Relaxed structures from a DFT study of SiF3 adsorbed on Mo(110)

They can include metastable forms and reference structures, such as a clean host or a free molecule. Learned potentials proposed many of the starting structures, and made any amorphous part.

A slab (F3Mo64Si), relaxed in rev-vdW-DF2 with the first 32 atoms held:
68
Lattice="10.9074 0 0 -3.6358 10.2836 0 0 0 22.5" pbc="T T F"
Mo 0 0 6
Mo 2.727 0 6
Mo 5.454 0 6
Mo 8.181 0 6
Mo -0.909 2.571 6
Mo 1.818 2.571 6
Mo 4.545 2.571 6
Mo 7.272 2.571 6
Mo -1.818 5.142 6
Mo 0.909 5.142 6
Mo 3.636 5.142 6
Mo 6.363 5.142 6
Mo -2.727 7.713 6
Mo 0 7.713 6
Mo 2.727 7.713 6
Mo 5.454 7.713 6
Mo 0.909 1.285 8.226
Mo 3.636 1.285 8.226
Mo 6.363 1.285 8.226
Mo 9.089 1.285 8.226
Mo 0 3.856 8.226
Mo 2.727 3.856 8.226
Mo 5.454 3.856 8.226
Mo 8.181 3.856 8.226
Mo -0.909 6.427 8.226
Mo 1.818 6.427 8.226
Mo 4.545 6.427 8.226
Mo 7.272 6.427 8.226
Mo -1.818 8.998 8.226
Mo 0.909 8.998 8.226
Mo 3.636 8.998 8.226
Mo 6.363 8.998 8.226
Mo 2.723 0.003 10.461
Mo 5.452 0.003 10.464
Mo 8.177 0.001 10.467
Mo -0.899 2.564 10.484
Mo 1.825 2.586 10.452
Mo 4.545 2.571 10.456
Mo 7.277 2.566 10.465
Mo -1.811 5.138 10.465
Mo 0.907 5.145 10.467
Mo 3.639 5.145 10.464
Mo 6.363 5.142 10.459
Mo -2.727 7.713 10.456
Mo -0.003 7.714 10.464
Mo 2.729 7.711 10.471
Mo 5.452 7.709 10.464
Mo 7.26 10.272 10.452
Mo 0.94 1.264 12.621
Mo 3.637 1.286 12.611
Mo 6.346 1.281 12.594
Mo 9.06 1.287 12.65
Mo -0.011 3.884 12.65
Mo 2.75 3.852 12.582
Mo 5.451 3.858 12.601
Mo 8.156 3.874 12.575
Mo -0.91 6.445 12.594
Mo 1.823 6.441 12.599
Mo 4.548 6.425 12.605
Mo 7.269 6.43 12.601
Mo -1.818 8.997 12.611
Mo 0.91 8.997 12.598
Mo 3.625 8.989 12.599
Mo 6.374 8.978 12.582
Si 0.011 1.922 14.845
F 9.307 1.506 15.054
F -0.134 3.58 15.053
F 0.64 1.478 16.249

A slab (F3Mo64Si), relaxed in rev-vdW-DF2 with the first 32 atoms held:
68
Lattice="10.9074 0 0 -3.6358 10.2836 0 0 0 22.5" pbc="T T F"
Mo 0 0 6
Mo 2.727 0 6
Mo 5.454 0 6
Mo 8.181 0 6
Mo -0.909 2.571 6
Mo 1.818 2.571 6
Mo 4.545 2.571 6
Mo 7.272 2.571 6
Mo -1.818 5.142 6
Mo 0.909 5.142 6
Mo 3.636 5.142 6
Mo 6.363 5.142 6
Mo -2.727 7.713 6
Mo 0 7.713 6
Mo 2.727 7.713 6
Mo 5.454 7.713 6
Mo 0.909 1.285 8.226
Mo 3.636 1.285 8.226
Mo 6.363 1.285 8.226
Mo 9.089 1.285 8.226
Mo 0 3.856 8.226
Mo 2.727 3.856 8.226
Mo 5.454 3.856 8.226
Mo 8.181 3.856 8.226
Mo -0.909 6.427 8.226
Mo 1.818 6.427 8.226
Mo 4.545 6.427 8.226
Mo 7.272 6.427 8.226
Mo -1.818 8.998 8.226
Mo 0.909 8.998 8.226
Mo 3.636 8.998 8.226
Mo 6.363 8.998 8.226
Mo 2.734 0.015 10.452
Mo 5.454 0 10.456
Mo -0.902 2.567 10.465
Mo 1.816 2.574 10.467
Mo 4.548 2.574 10.464
Mo 7.272 2.571 10.459
Mo -1.818 5.141 10.456
Mo 0.906 5.143 10.463
Mo 3.638 5.14 10.47
Mo 6.361 5.138 10.464
Mo -0.003 7.715 10.46
Mo 2.725 7.715 10.463
Mo 5.451 7.714 10.467
Mo 8.169 7.701 10.451
Mo -3.626 10.277 10.484
Mo 4.55 10.278 10.465
Mo 3.658 1.282 12.582
Mo 6.36 1.287 12.601
Mo 9.066 1.302 12.575
Mo -0.001 3.874 12.594
Mo 2.731 3.869 12.598
Mo 5.456 3.854 12.605
Mo 8.178 3.858 12.601
Mo -0.909 6.426 12.611
Mo 1.819 6.427 12.598
Mo 4.534 6.418 12.598
Mo 7.282 6.407 12.582
Mo -1.786 8.976 12.618
Mo 0.911 8.999 12.611
Mo 3.62 8.994 12.594
Mo 6.333 9 12.65
Mo 0.897 1.312 12.65
Si -2.707 9.628 14.844
F 0.784 1 15.059
F 6.592 9.209 15.06
F -2.065 9.175 16.24

A slab (F3Mo64Si), relaxed in rev-vdW-DF2 with the first 32 atoms held:
68
Lattice="10.9074 0 0 -3.6358 10.2836 0 0 0 22.5" pbc="T T F"
Mo 0 0 6
Mo 2.727 0 6
Mo 5.454 0 6
Mo 8.181 0 6
Mo -0.909 2.571 6
Mo 1.818 2.571 6
Mo 4.545 2.571 6
Mo 7.272 2.571 6
Mo -1.818 5.142 6
Mo 0.909 5.142 6
Mo 3.636 5.142 6
Mo 6.363 5.142 6
Mo -2.727 7.713 6
Mo 0 7.713 6
Mo 2.727 7.713 6
Mo 5.454 7.713 6
Mo 0.909 1.285 8.226
Mo 3.636 1.285 8.226
Mo 6.363 1.285 8.226
Mo 9.089 1.285 8.226
Mo 0 3.856 8.226
Mo 2.727 3.856 8.226
Mo 5.454 3.856 8.226
Mo 8.181 3.856 8.226
Mo -0.909 6.427 8.226
Mo 1.818 6.427 8.226
Mo 4.545 6.427 8.226
Mo 7.272 6.427 8.226
Mo -1.818 8.998 8.226
Mo 0.909 8.998 8.226
Mo 3.636 8.998 8.226
Mo 6.363 8.998 8.226
Mo 2.74 7.741 10.423
Mo 0.001 0.002 10.469
Mo 2.729 0 10.46
Mo 5.453 0.001 10.458
Mo 8.186 0.008 10.466
Mo 1.814 2.576 10.476
Mo 4.538 2.575 10.462
Mo 7.271 2.571 10.461
Mo 9.993 2.566 10.46
Mo -1.812 5.139 10.463
Mo 0.907 5.127 10.467
Mo 3.628 5.146 10.479
Mo 6.362 5.143 10.459
Mo -2.724 7.709 10.463
Mo 0.005 7.71 10.467
Mo 5.453 7.71 10.466
Mo 0.904 1.27 12.588
Mo 3.642 1.263 12.596
Mo 6.363 1.281 12.594
Mo 9.082 1.274 12.602
Mo -0.021 3.861 12.632
Mo 5.479 3.857 12.592
Mo 8.164 3.854 12.589
Mo 1.785 6.426 12.622
Mo 4.549 6.429 12.603
Mo 7.275 6.429 12.604
Mo -0.924 6.455 12.607
Mo -1.825 8.999 12.6
Mo 0.904 8.995 12.61
Mo 3.623 8.988 12.589
Mo 6.36 8.997 12.599
Mo 2.791 3.82 12.651
Si 1.515 5.265 14.815
F 2.634 4.021 15.026
F 0.158 4.263 14.96
F 1.532 5.957 16.259
